Relaxed structures from a DFT study of SiCl4 adsorbed on fluorinated rutile GeO2(110), with 5.6 terminal F and 5.6 bridging F per nm²

They can include metastable forms and reference structures, such as a clean host or a free molecule. Learned potentials proposed many of the starting structures, and made any amorphous part.

A slab (Cl4F24Ge48O84Si), relaxed in r2SCAN+rVV10 with the first 78 atoms held:
161
Lattice="10.6193 0 0 3.3333 10.0826 0 0 0 34" pbc="T T F"
F 0.001 0 5
F 2.326 1.68 5
F 4.652 3.361 5
F 6.977 5.042 5
F 9.302 6.722 5
F 11.627 8.402 5
F 6.473 0.841 5.663
F 8.798 2.521 5.663
F 11.123 4.201 5.662
F 2.83 5.882 5.662
F 5.155 7.562 5.662
F 7.481 9.243 5.663
Ge 0 0.001 6.717
Ge 2.326 1.681 6.717
Ge 4.651 3.361 6.717
Ge 6.977 5.042 6.717
Ge 9.302 6.722 6.717
Ge 11.627 8.403 6.717
O 8.725 0.173 6.83
O 4.22 1.508 6.831
O 11.05 1.853 6.83
O 6.546 3.189 6.831
O 2.756 3.534 6.83
O 8.871 4.869 6.831
O 5.082 5.214 6.83
O 11.197 6.55 6.83
O 7.407 6.895 6.83
O 2.903 8.23 6.83
O 9.733 8.575 6.83
O 5.228 9.91 6.83
Ge 5.31 0.001 6.934
Ge 7.635 1.681 6.933
Ge 9.961 3.361 6.933
Ge 1.667 5.042 6.933
Ge 3.992 6.722 6.933
Ge 6.318 8.403 6.933
O 6.473 0.841 8.081
O 8.798 2.521 8.082
O 11.123 4.201 8.081
O 2.829 5.882 8.081
O 5.155 7.562 8.081
O 7.48 9.243 8.081
O 0.001 0 8.687
O 2.326 1.681 8.687
O 4.651 3.361 8.687
O 6.977 5.042 8.687
O 9.302 6.722 8.687
O 11.628 8.402 8.687
Ge 1.163 0.841 9.883
Ge 3.489 2.521 9.883
Ge 5.814 4.201 9.883
Ge 8.139 5.882 9.883
Ge 10.465 7.562 9.883
Ge 12.79 9.243 9.883
O 8.341 0.704 9.957
Ge 6.473 0.841 10.008
O 4.604 0.977 9.957
O 10.666 2.385 9.957
Ge 8.798 2.521 10.009
O 6.93 2.657 9.957
O 2.373 4.065 9.957
Ge 11.123 4.201 10.009
O 9.255 4.338 9.958
O 4.698 5.745 9.957
Ge 2.83 5.882 10.008
O 11.581 6.018 9.957
O 7.023 7.426 9.957
Ge 5.155 7.562 10.008
O 3.287 7.699 9.958
O 9.349 9.106 9.957
Ge 7.481 9.243 10.008
O 5.612 9.379 9.957
O 0 0.001 11.112
O 2.326 1.681 11.112
O 4.651 3.361 11.112
O 6.976 5.042 11.112
O 9.302 6.722 11.112
O 11.627 8.403 11.112
O 6.472 0.841 11.884
O 8.798 2.521 11.884
O 11.124 4.201 11.885
O 2.83 5.882 11.885
O 5.155 7.562 11.885
O 7.48 9.243 11.885
Ge 0 0 12.988
O 8.751 0.137 13.039
O 4.194 1.545 13.039
Ge 2.325 1.681 12.988
O 11.076 1.817 13.039
O 6.519 3.225 13.039
Ge 4.651 3.361 12.988
O 2.783 3.498 13.039
O 8.845 4.906 13.039
Ge 6.976 5.042 12.988
O 5.108 5.178 13.039
O 11.17 6.586 13.039
Ge 9.302 6.722 12.989
O 7.434 6.859 13.039
O 2.876 8.267 13.039
Ge 11.627 8.403 12.988
O 9.759 8.539 13.039
O 5.202 9.947 13.039
Ge 5.31 0 13.111
Ge 7.635 1.681 13.112
Ge 9.96 3.361 13.112
Ge 1.667 5.042 13.112
Ge 3.992 6.722 13.113
Ge 6.317 8.402 13.112
O 6.473 0.84 14.307
O 8.798 2.522 14.307
O 11.123 4.203 14.308
O 2.829 5.883 14.309
O 5.155 7.562 14.309
O 7.481 9.242 14.308
O 2.325 1.681 14.913
O 4.651 3.362 14.913
O 6.977 5.044 14.913
O 9.302 6.723 14.913
O 11.628 8.402 14.914
O 3.334 10.081 14.914
Ge 1.162 0.84 16.061
Ge 3.488 2.521 16.06
Ge 5.814 4.202 16.06
Ge 8.139 5.883 16.063
Ge 10.466 7.563 16.063
Ge 12.79 9.243 16.062
O 8.367 0.669 16.164
O 4.577 1.014 16.162
O 10.691 2.347 16.161
O 6.904 2.695 16.161
O 2.4 4.029 16.163
O 9.229 4.375 16.167
O 4.724 5.709 16.166
O 11.555 6.054 16.17
O 7.049 7.391 16.168
O 3.26 7.734 16.169
O 9.375 9.072 16.168
O 5.585 9.415 16.166
Ge 6.472 0.842 16.273
Ge 8.798 2.522 16.277
Ge 11.124 4.2 16.275
Ge 2.83 5.882 16.278
Ge 5.155 7.562 16.279
Ge 7.48 9.243 16.276
F 0 0.001 17.332
F 2.325 1.681 17.331
F 4.651 3.361 17.331
F 6.973 5.038 17.331
F 9.302 6.725 17.327
F 11.629 8.407 17.332
F 6.47 0.853 17.99
F 8.797 2.521 17.994
F 11.131 4.183 17.991
F 2.831 5.877 17.997
F 5.155 7.56 17.997
F 7.479 9.25 17.994
Cl 7.686 6.604 20.144
Cl 10.997 6.57 20.092
Cl 9.388 9.37 20.739
Si 9.364 7.37 20.987
Cl 9.384 6.911 22.954

A slab (Cl4F24Ge48O84Si), relaxed in r2SCAN+rVV10 with the first 78 atoms held:
161
Lattice="10.6193 0 0 3.3333 10.0826 0 0 0 34" pbc="T T F"
F 0.001 0 5
F 2.326 1.68 5
F 4.652 3.361 5
F 6.977 5.042 5
F 9.302 6.722 5
F 11.627 8.402 5
F 6.473 0.841 5.663
F 8.798 2.521 5.663
F 11.123 4.201 5.662
F 2.83 5.882 5.662
F 5.155 7.562 5.662
F 7.481 9.243 5.663
Ge 0 0.001 6.717
Ge 2.326 1.681 6.717
Ge 4.651 3.361 6.717
Ge 6.977 5.042 6.717
Ge 9.302 6.722 6.717
Ge 11.627 8.403 6.717
O 8.725 0.173 6.83
O 4.22 1.508 6.831
O 11.05 1.853 6.83
O 6.546 3.189 6.831
O 2.756 3.534 6.83
O 8.871 4.869 6.831
O 5.082 5.214 6.83
O 11.197 6.55 6.83
O 7.407 6.895 6.83
O 2.903 8.23 6.83
O 9.733 8.575 6.83
O 5.228 9.91 6.83
Ge 5.31 0.001 6.934
Ge 7.635 1.681 6.933
Ge 9.961 3.361 6.933
Ge 1.667 5.042 6.933
Ge 3.992 6.722 6.933
Ge 6.318 8.403 6.933
O 6.473 0.841 8.081
O 8.798 2.521 8.082
O 11.123 4.201 8.081
O 2.829 5.882 8.081
O 5.155 7.562 8.081
O 7.48 9.243 8.081
O 0.001 0 8.687
O 2.326 1.681 8.687
O 4.651 3.361 8.687
O 6.977 5.042 8.687
O 9.302 6.722 8.687
O 11.628 8.402 8.687
Ge 1.163 0.841 9.883
Ge 3.489 2.521 9.883
Ge 5.814 4.201 9.883
Ge 8.139 5.882 9.883
Ge 10.465 7.562 9.883
Ge 12.79 9.243 9.883
O 8.341 0.704 9.957
Ge 6.473 0.841 10.008
O 4.604 0.977 9.957
O 10.666 2.385 9.957
Ge 8.798 2.521 10.009
O 6.93 2.657 9.957
O 2.373 4.065 9.957
Ge 11.123 4.201 10.009
O 9.255 4.338 9.958
O 4.698 5.745 9.957
Ge 2.83 5.882 10.008
O 11.581 6.018 9.957
O 7.023 7.426 9.957
Ge 5.155 7.562 10.008
O 3.287 7.699 9.958
O 9.349 9.106 9.957
Ge 7.481 9.243 10.008
O 5.612 9.379 9.957
O 0 0.001 11.112
O 2.326 1.681 11.112
O 4.651 3.361 11.112
O 6.976 5.042 11.112
O 9.302 6.722 11.112
O 11.627 8.403 11.112
O 6.472 0.841 11.885
O 8.798 2.521 11.884
O 11.123 4.201 11.885
O 2.83 5.882 11.884
O 5.155 7.562 11.885
O 7.48 9.243 11.885
Ge 0 0 12.988
O 8.751 0.137 13.039
O 4.194 1.545 13.039
Ge 2.326 1.681 12.988
O 11.076 1.817 13.038
O 6.52 3.225 13.039
Ge 4.651 3.361 12.988
O 2.783 3.498 13.038
O 8.845 4.906 13.04
Ge 6.977 5.042 12.989
O 5.108 5.178 13.039
O 11.17 6.586 13.04
Ge 9.302 6.722 12.989
O 7.434 6.859 13.039
O 2.876 8.266 13.039
Ge 11.627 8.402 12.988
O 9.758 8.539 13.039
O 5.202 9.947 13.039
Ge 5.31 0 13.112
Ge 7.635 1.681 13.112
Ge 9.96 3.361 13.112
Ge 1.668 5.042 13.111
Ge 3.992 6.722 13.112
Ge 6.318 8.403 13.112
O 6.473 0.839 14.308
O 8.798 2.522 14.307
O 11.123 4.202 14.307
O 2.829 5.882 14.307
O 5.156 7.561 14.308
O 7.482 9.241 14.309
O 10.618 0 14.912
O 2.325 1.682 14.912
O 4.652 3.362 14.912
O 6.977 5.045 14.915
O 9.3 6.724 14.918
O 11.624 8.403 14.914
Ge 1.162 0.841 16.059
Ge 3.489 2.522 16.059
Ge 5.814 4.202 16.06
Ge 8.139 5.883 16.067
Ge 10.464 7.563 16.066
Ge 12.789 9.243 16.06
O 8.366 0.669 16.167
O 4.578 1.015 16.16
O 10.691 2.347 16.159
O 6.904 2.695 16.161
O 2.401 4.03 16.159
O 9.23 4.375 16.168
O 4.724 5.711 16.167
O 11.553 6.054 16.168
O 7.048 7.391 16.175
O 3.259 7.734 16.16
O 9.374 9.072 16.175
O 5.584 9.416 16.16
Ge 6.472 0.843 16.275
Ge 8.798 2.522 16.278
Ge 11.125 4.2 16.27
Ge 2.829 5.882 16.278
Ge 5.153 7.564 16.274
Ge 7.479 9.245 16.278
F 0 0 17.33
F 2.325 1.682 17.329
F 4.651 3.361 17.331
F 6.974 5.037 17.332
F 9.303 6.72 17.337
F 11.633 8.403 17.331
F 6.47 0.858 17.993
F 8.8 2.522 17.995
F 11.14 4.18 17.986
F 2.828 5.881 17.995
F 5.137 7.572 17.992
F 7.465 9.264 17.994
Cl 7.239 6.751 20.149
Cl 9.933 8.651 20.146
Cl 10.204 5.404 20.649
Si 9.06 7.03 20.988
Cl 8.846 7.335 22.974

A slab (Cl4F24Ge48O84Si), relaxed in r2SCAN+rVV10 with the first 78 atoms held:
161
Lattice="10.6193 0 0 3.3333 10.0826 0 0 0 34" pbc="T T F"
F 0.001 0 5
F 2.326 1.68 5
F 4.652 3.361 5
F 6.977 5.042 5
F 9.302 6.722 5
F 11.627 8.402 5
F 6.473 0.841 5.663
F 8.798 2.521 5.663
F 11.123 4.201 5.662
F 2.83 5.882 5.662
F 5.155 7.562 5.662
F 7.481 9.243 5.663
Ge 0 0.001 6.717
Ge 2.326 1.681 6.717
Ge 4.651 3.361 6.717
Ge 6.977 5.042 6.717
Ge 9.302 6.722 6.717
Ge 11.627 8.403 6.717
O 8.725 0.173 6.83
O 4.22 1.508 6.831
O 11.05 1.853 6.83
O 6.546 3.189 6.831
O 2.756 3.534 6.83
O 8.871 4.869 6.831
O 5.082 5.214 6.83
O 11.197 6.55 6.83
O 7.407 6.895 6.83
O 2.903 8.23 6.83
O 9.733 8.575 6.83
O 5.228 9.91 6.83
Ge 5.31 0.001 6.934
Ge 7.635 1.681 6.933
Ge 9.961 3.361 6.933
Ge 1.667 5.042 6.933
Ge 3.992 6.722 6.933
Ge 6.318 8.403 6.933
O 6.473 0.841 8.081
O 8.798 2.521 8.082
O 11.123 4.201 8.081
O 2.829 5.882 8.081
O 5.155 7.562 8.081
O 7.48 9.243 8.081
O 0.001 0 8.687
O 2.326 1.681 8.687
O 4.651 3.361 8.687
O 6.977 5.042 8.687
O 9.302 6.722 8.687
O 11.628 8.402 8.687
Ge 1.163 0.841 9.883
Ge 3.489 2.521 9.883
Ge 5.814 4.201 9.883
Ge 8.139 5.882 9.883
Ge 10.465 7.562 9.883
Ge 12.79 9.243 9.883
O 8.341 0.704 9.957
Ge 6.473 0.841 10.008
O 4.604 0.977 9.957
O 10.666 2.385 9.957
Ge 8.798 2.521 10.009
O 6.93 2.657 9.957
O 2.373 4.065 9.957
Ge 11.123 4.201 10.009
O 9.255 4.338 9.958
O 4.698 5.745 9.957
Ge 2.83 5.882 10.008
O 11.581 6.018 9.957
O 7.023 7.426 9.957
Ge 5.155 7.562 10.008
O 3.287 7.699 9.958
O 9.349 9.106 9.957
Ge 7.481 9.243 10.008
O 5.612 9.379 9.957
O 0 0.001 11.112
O 2.326 1.681 11.112
O 4.651 3.361 11.112
O 6.976 5.042 11.112
O 9.302 6.722 11.112
O 11.627 8.403 11.112
O 6.473 0.84 11.884
O 8.799 2.52 11.885
O 11.124 4.201 11.885
O 2.83 5.881 11.885
O 5.155 7.562 11.885
O 7.481 9.242 11.884
Ge 0.001 0 12.988
O 8.752 0.137 13.04
O 4.194 1.544 13.039
Ge 2.326 1.68 12.988
O 11.077 1.817 13.04
O 6.52 3.224 13.037
Ge 4.652 3.361 12.988
O 2.783 3.497 13.04
O 8.845 4.905 13.037
Ge 6.977 5.041 12.989
O 5.109 5.177 13.04
O 11.171 6.586 13.038
Ge 9.302 6.721 12.988
O 7.434 6.858 13.04
O 2.877 8.266 13.038
Ge 11.628 8.402 12.988
O 9.759 8.538 13.04
O 5.202 9.946 13.038
Ge 5.31 0 13.112
Ge 7.635 1.681 13.112
Ge 9.961 3.361 13.112
Ge 1.667 5.042 13.113
Ge 3.993 6.722 13.113
Ge 6.318 8.402 13.112
O 6.472 0.842 14.308
O 8.797 2.522 14.308
O 11.123 4.202 14.308
O 2.83 5.883 14.308
O 5.155 7.562 14.309
O 7.48 9.243 14.308
O 2.327 1.678 14.913
O 4.654 3.359 14.913
O 6.979 5.038 14.914
O 9.303 6.718 14.913
O 11.63 8.401 14.913
O 3.335 10.081 14.914
Ge 1.164 0.839 16.062
Ge 3.489 2.519 16.059
Ge 5.815 4.2 16.063
Ge 8.14 5.88 16.063
Ge 10.466 7.561 16.058
Ge 12.792 9.241 16.062
O 8.369 0.667 16.163
O 4.579 1.012 16.167
O 10.693 2.347 16.163
O 6.904 2.692 16.171
O 2.4 4.028 16.16
O 9.231 4.373 16.171
O 4.725 5.708 16.164
O 11.556 6.053 16.167
O 7.051 7.389 16.164
O 3.262 7.734 16.168
O 9.376 9.069 16.159
O 5.587 9.414 16.168
Ge 6.474 0.838 16.277
Ge 8.799 2.52 16.275
Ge 11.126 4.2 16.277
Ge 2.831 5.88 16.277
Ge 5.156 7.561 16.279
Ge 7.482 9.241 16.277
F 0.001 0 17.334
F 2.325 1.68 17.331
F 4.644 3.359 17.329
F 6.975 5.043 17.329
F 9.307 6.729 17.329
F 11.628 8.403 17.331
F 6.479 0.826 17.994
F 8.802 2.517 17.994
F 11.135 4.191 17.994
F 2.832 5.877 17.994
F 5.158 7.559 17.995
F 7.485 9.239 17.994
Cl 6.174 3.346 20.099
Cl 8.838 5.301 20.091
Si 7.889 3.805 21.073
Cl 9.083 2.182 21.178
Cl 7.438 4.43 22.941
